Relaxed structures: F-43m LiZnP(110) on Fm-3m PbSe(100)

5 cells of LiZnP(110) on 6 of PbSe(100), with [1-11] along [01-3]; the film is strained by +2.5% and −3.4% in the plane and +0.0% along its normal. The learned potential PET-MAD placed the film on the substrate, for up to three pairs of terminations. DFT then relaxed up to 6 Å on each side of the interface, with the rest of the substrate held and the rest of the film rigid, and the same atoms of each slab alone.

The interface (55 Li, 55 P, 48 Pb, 48 Se and 55 Zn atoms), relaxed in r2SCAN+rVV10:
261
Lattice="4.3452 8.6904 0 -8.6904 8.6904 0 0 0 57.6" pbc="T T F"
Se -0.003 4.338 6.509
Pb -2.178 6.516 6.529
Pb 2.167 6.516 6.529
Se -4.348 8.683 6.509
Se -0.003 8.683 6.509
Pb -6.523 10.861 6.529
Pb -2.178 10.861 6.529
Pb 2.168 10.861 6.529
Se -4.348 13.028 6.509
Se -0.003 13.028 6.509
Pb -2.178 15.206 6.529
Se -4.348 17.373 6.509
Pb -0.003 4.345 9.407
Se -2.177 6.514 9.414
Se 2.168 6.514 9.414
Pb -4.349 8.69 9.407
Pb -0.004 8.69 9.407
Pb 4.342 8.69 9.407
Se -6.522 10.859 9.414
Se -2.177 10.859 9.414
Se 2.168 10.859 9.414
Pb -4.349 13.035 9.407
Pb -0.004 13.035 9.407
Se -2.177 15.204 9.414
Se 0 0 12.616
Pb -2.173 2.173 12.616
Se -4.345 4.345 12.616
Se 0 4.345 12.616
Pb -6.518 6.518 12.616
Pb -2.173 6.518 12.616
Pb 2.173 6.518 12.616
Se -4.345 8.69 12.616
Se 0 8.69 12.616
Pb -6.518 10.863 12.616
Pb -2.173 10.863 12.616
Se -4.345 13.036 12.616
Pb 0 0 15.688
Se -2.173 2.173 15.688
Pb -4.345 4.345 15.688
Pb 0 4.345 15.688
Se -6.518 6.518 15.688
Se -2.173 6.518 15.688
Se 2.173 6.518 15.688
Pb -4.345 8.69 15.688
Pb 0 8.69 15.688
Se -6.518 10.863 15.688
Se -2.173 10.863 15.688
Pb -4.345 13.036 15.688
Se 0 0 18.761
Pb -2.173 2.173 18.761
Se -4.345 4.345 18.761
Se 0 4.345 18.761
Pb -6.518 6.518 18.761
Pb -2.173 6.518 18.761
Pb 2.173 6.518 18.761
Se -4.345 8.69 18.761
Se 0 8.69 18.761
Pb -6.518 10.863 18.761
Pb -2.173 10.863 18.761
Se -4.345 13.036 18.761
Pb 0 0 21.833
Se -2.173 2.173 21.833
Pb -4.345 4.345 21.833
Pb 0 4.345 21.833
Se -6.518 6.518 21.833
Se -2.173 6.518 21.833
Se 2.173 6.518 21.833
Pb -4.345 8.69 21.833
Pb 0 8.69 21.833
Se -6.518 10.863 21.833
Se -2.173 10.863 21.833
Pb -4.345 13.036 21.833
Se 0.011 0.022 24.78
Pb -2.24 6.519 24.794
Pb -6.633 10.896 24.782
Pb 2.144 10.876 24.814
Se -0.023 4.333 24.862
Pb 2.182 6.535 24.872
Se 0.036 8.642 24.94
Se -4.345 8.658 24.87
Pb -2.146 10.785 24.889
Se -4.346 12.97 24.925
Se 0.003 13.023 24.902
Pb -6.53 6.556 24.991
Se 2.658 6.87 27.754
Se -2.113 10.63 27.798
Pb -4.552 13.137 27.809
Pb -4.714 9.585 27.994
Se -2.446 15.093 27.992
Pb 0.146 0.434 28.058
Pb 0.147 8.193 28.131
Pb -0.571 13.012 28.155
Pb -1.452 4.534 28.259
Se 1.853 10.461 28.628
Se 1.083 3.497 28.697
Se -3.417 7.463 29.159
Li -2.423 10.018 30.369
Li -5.203 15.399 30.371
Li -5.814 8.172 30.556
Li 0.453 4.908 30.694
Li 1.068 11.714 30.741
P -4.86 10.633 30.795
P 1.111 7.261 30.876
P -8.298 8.873 30.858
Zn -7.208 10.996 30.883
P -1.307 12.465 30.872
P -2.075 5.194 30.959
Zn 2.393 9.228 31.005
Zn -4.376 5.776 31.064
Zn -1.196 7.366 31.109
Zn -3.605 12.546 31.151
P -4.434 14.127 32.733
Li -0.232 1.485 32.85
Zn 1.86 5.89 32.821
P -5.229 7.187 32.834
P -1.836 8.926 32.804
Zn -4.197 9.371 32.773
Zn -0.697 11.076 32.809
Zn -3.298 16.259 32.774
P 0.851 3.673 32.861
Zn -1.502 4.018 32.912
Li 0.557 8.471 32.898
P 1.689 10.61 32.882
Li -5.505 11.894 32.853
Li -1.985 13.738 32.869
Li -2.846 6.692 32.963
Li -5.889 8.431 34.841
P -8.29 8.869 34.838
Li -2.434 10.157 34.84
P -4.821 10.626 34.847
P -1.364 12.364 34.835
Zn -3.758 12.8 34.833
Li -5.023 15.363 34.818
Li 0.201 4.947 34.857
P -2.207 5.397 34.876
Zn -4.608 5.844 34.862
P 1.257 7.143 34.86
Zn -1.134 7.592 34.859
Zn 2.352 9.306 34.857
Zn -7.204 11.059 34.853
Li 1.036 11.904 34.856
Li -0.251 1.475 36.857
P 0.824 3.668 36.858
Zn -1.57 4.112 36.859
Zn 1.906 5.851 36.859
Li -2.858 6.69 36.857
P -5.259 7.145 36.858
Li 0.618 8.428 36.857
P -1.783 8.883 36.858
Zn -4.178 9.327 36.859
P 1.693 10.621 36.858
Zn -0.701 11.065 36.859
Li -5.465 11.904 36.857
Li -1.989 13.642 36.857
P -4.39 14.097 36.858
Zn -3.308 16.279 36.859
Li 0.183 4.952 38.869
P -2.218 5.407 38.871
Zn -4.612 5.85 38.871
P 1.259 7.145 38.871
Zn -1.136 7.589 38.871
Li -5.9 8.428 38.869
P -8.301 8.883 38.871
Zn 2.34 9.327 38.871
Li -2.424 10.166 38.869
P -4.825 10.621 38.871
Zn -7.219 11.065 38.871
Li 1.052 11.904 38.869
P -1.349 12.359 38.871
Zn -3.743 12.803 38.871
Li -5.031 15.38 38.869
Li -0.251 1.475 40.882
P 0.824 3.668 40.883
Zn -1.57 4.112 40.883
Zn 1.906 5.851 40.883
Li -2.858 6.69 40.882
P -5.259 7.145 40.883
Li 0.618 8.428 40.882
P -1.783 8.883 40.883
Zn -4.178 9.327 40.883
P 1.693 10.621 40.883
Zn -0.701 11.065 40.883
Li -5.465 11.904 40.882
Li -1.989 13.642 40.882
P -4.39 14.097 40.883
Zn -3.308 16.279 40.883
Li 0.183 4.952 42.894
P -2.218 5.407 42.895
Zn -4.612 5.85 42.895
P 1.259 7.145 42.895
Zn -1.136 7.589 42.895
Li -5.9 8.428 42.894
P -8.301 8.883 42.895
Zn 2.34 9.327 42.895
Li -2.424 10.166 42.894
P -4.825 10.621 42.895
Zn -7.219 11.065 42.895
Li 1.052 11.904 42.894
P -1.349 12.359 42.895
Zn -3.743 12.803 42.895
Li -5.031 15.38 42.894
Li -0.251 1.475 44.906
P 0.824 3.668 44.907
Zn -1.57 4.112 44.907
Zn 1.906 5.851 44.907
Li -2.858 6.69 44.906
P -5.259 7.145 44.907
Li 0.618 8.428 44.906
P -1.783 8.883 44.907
Zn -4.178 9.327 44.907
P 1.693 10.621 44.907
Zn -0.701 11.065 44.907
Li -5.465 11.904 44.906
Li -1.989 13.642 44.906
P -4.39 14.097 44.907
Zn -3.308 16.279 44.907
Li 0.19 4.941 46.914
P -2.213 5.399 46.889
Zn -4.605 5.838 46.898
P 1.263 7.138 46.889
Zn -1.129 7.575 46.898
Li -5.893 8.417 46.914
P -8.296 8.876 46.889
Zn 2.347 9.314 46.898
Li -2.417 10.155 46.914
P -4.82 10.614 46.889
Zn -7.212 11.052 46.898
Li 1.059 11.893 46.914
P -1.344 12.352 46.889
Zn -3.736 12.79 46.898
Li -5.024 15.37 46.914
Li -0.274 1.526 48.828
Li -2.881 6.74 48.828
Li 0.596 8.478 48.828
Li -5.488 11.955 48.828
Li -2.012 13.693 48.828
P 0.808 3.705 48.954
Zn -1.59 4.157 48.953
Zn 1.886 5.895 48.953
P -5.275 7.181 48.954
P -1.799 8.92 48.954
Zn -4.198 9.371 48.953
P 1.677 10.658 48.954
Zn -0.721 11.109 48.953
P -4.406 14.134 48.954
Zn -3.329 16.323 48.953
Zn -4.461 5.559 50.503
Zn -0.985 7.297 50.503
Zn 2.491 9.035 50.503
Zn -7.068 10.773 50.503
Zn -3.592 12.511 50.503
P -2.215 5.409 50.935
P 1.261 7.147 50.935
P -8.299 8.885 50.935
P -4.823 10.623 50.935
P -1.346 12.361 50.935
Li 0.193 4.94 51.122
Li -5.891 8.416 51.122
Li -2.414 10.155 51.122
Li 1.062 11.893 51.122
Li -5.022 15.369 51.122

The strained slab of F-43m LiZnP(110) alone (55 Li, 55 P and 55 Zn atoms), relaxed in r2SCAN+rVV10:
165
Lattice="4.3452 8.6904 0 -8.6904 8.6904 0 0 0 33.6" pbc="T T F"
Li 0.196 4.912 6.521
Li -5.887 8.388 6.521
Li -2.411 10.126 6.521
Li 1.065 11.864 6.521
Li -5.018 15.34 6.521
P -2.216 5.392 6.72
P 1.26 7.13 6.72
P -8.3 8.868 6.72
P -4.823 10.606 6.72
P -1.347 12.344 6.72
Zn -4.465 5.545 7.168
Zn -0.989 7.283 7.168
Zn 2.487 9.021 7.168
Zn -7.072 10.759 7.168
Zn -3.596 12.497 7.168
P 0.807 3.689 8.722
Zn -1.592 4.142 8.706
Zn 1.884 5.88 8.706
P -5.276 7.165 8.722
P -1.8 8.903 8.722
Zn -4.199 9.356 8.706
P 1.676 10.641 8.722
Zn -0.723 11.095 8.706
P -4.407 14.117 8.722
Zn -3.33 16.309 8.706
Li -0.272 1.502 8.829
Li -2.879 6.717 8.829
Li 0.597 8.455 8.829
Li -5.486 11.931 8.829
Li -2.01 13.669 8.829
Li 0.185 4.931 10.756
P -2.219 5.394 10.783
Zn -4.61 5.832 10.784
P 1.257 7.133 10.783
Zn -1.134 7.57 10.784
Li -5.898 8.408 10.756
P -8.302 8.87 10.783
Zn 2.342 9.308 10.784
Li -2.422 10.146 10.756
P -4.826 10.609 10.783
Zn -7.217 11.046 10.784
Li 1.054 11.884 10.756
P -1.35 12.347 10.783
Zn -3.741 12.784 10.784
Li -5.029 15.36 10.756
Li -0.257 1.469 12.775
P 0.819 3.662 12.776
Zn -1.576 4.106 12.776
Zn 1.9 5.844 12.776
Li -2.864 6.683 12.775
P -5.264 7.138 12.776
Li 0.612 8.421 12.775
P -1.788 8.876 12.776
Zn -4.183 9.32 12.776
P 1.688 10.614 12.776
Zn -0.707 11.058 12.776
Li -5.471 11.897 12.775
Li -1.995 13.635 12.775
P -4.395 14.09 12.776
Zn -3.314 16.272 12.776
Li 0.178 4.945 14.787
P -2.223 5.4 14.788
Zn -4.617 5.844 14.788
P 1.253 7.138 14.788
Zn -1.141 7.582 14.788
Li -5.905 8.421 14.787
P -8.306 8.876 14.788
Zn 2.335 9.32 14.788
Li -2.429 10.159 14.787
P -4.83 10.614 14.788
Zn -7.224 11.058 14.788
Li 1.047 11.897 14.787
P -1.354 12.352 14.788
Zn -3.748 12.796 14.788
Li -5.036 15.373 14.787
Li -0.257 1.469 16.799
P 0.819 3.662 16.8
Zn -1.576 4.106 16.8
Zn 1.9 5.844 16.8
Li -2.864 6.683 16.799
P -5.264 7.138 16.8
Li 0.612 8.421 16.799
P -1.788 8.876 16.8
Zn -4.183 9.32 16.8
P 1.688 10.614 16.8
Zn -0.707 11.058 16.8
Li -5.471 11.897 16.799
Li -1.995 13.635 16.799
P -4.395 14.09 16.8
Zn -3.314 16.272 16.8
Li 0.178 4.945 18.811
P -2.223 5.4 18.812
Zn -4.617 5.844 18.812
P 1.253 7.138 18.812
Zn -1.141 7.582 18.812
Li -5.905 8.421 18.811
P -8.306 8.876 18.812
Zn 2.335 9.32 18.812
Li -2.429 10.159 18.811
P -4.83 10.614 18.812
Zn -7.224 11.058 18.812
Li 1.047 11.897 18.811
P -1.354 12.352 18.812
Zn -3.748 12.796 18.812
Li -5.036 15.373 18.811
Li -0.257 1.469 20.823
P 0.819 3.662 20.825
Zn -1.576 4.106 20.825
Zn 1.9 5.844 20.825
Li -2.864 6.683 20.823
P -5.264 7.138 20.825
Li 0.612 8.421 20.823
P -1.788 8.876 20.825
Zn -4.183 9.32 20.825
P 1.688 10.614 20.825
Zn -0.707 11.058 20.825
Li -5.471 11.897 20.823
Li -1.995 13.635 20.823
P -4.395 14.09 20.825
Zn -3.314 16.272 20.825
Li 0.185 4.934 22.831
P -2.218 5.393 22.807
Zn -4.61 5.831 22.815
P 1.258 7.131 22.807
Zn -1.134 7.569 22.815
Li -5.898 8.411 22.831
P -8.302 8.869 22.807
Zn 2.342 9.307 22.815
Li -2.422 10.149 22.831
P -4.825 10.607 22.807
Zn -7.218 11.045 22.815
Li 1.054 11.887 22.831
P -1.349 12.345 22.807
Zn -3.741 12.783 22.815
Li -5.029 15.363 22.831
Li -0.279 1.52 24.745
Li -2.886 6.734 24.745
Li 0.59 8.472 24.745
Li -5.493 11.948 24.745
Li -2.017 13.686 24.745
P 0.803 3.699 24.872
Zn -1.596 4.15 24.87
Zn 1.88 5.888 24.87
P -5.28 7.175 24.872
P -1.804 8.913 24.872
Zn -4.203 9.364 24.87
P 1.672 10.651 24.872
Zn -0.727 11.102 24.87
P -4.411 14.127 24.872
Zn -3.334 16.317 24.87
Zn -4.466 5.553 26.421
Zn -0.99 7.291 26.421
Zn 2.486 9.029 26.421
Zn -7.074 10.767 26.421
Zn -3.597 12.505 26.421
P -2.221 5.402 26.852
P 1.255 7.14 26.852
P -8.304 8.878 26.852
P -4.828 10.617 26.852
P -1.352 12.355 26.852
Li 0.187 4.934 27.039
Li -5.896 8.41 27.039
Li -2.42 10.148 27.039
Li 1.056 11.886 27.039
Li -5.027 15.362 27.039
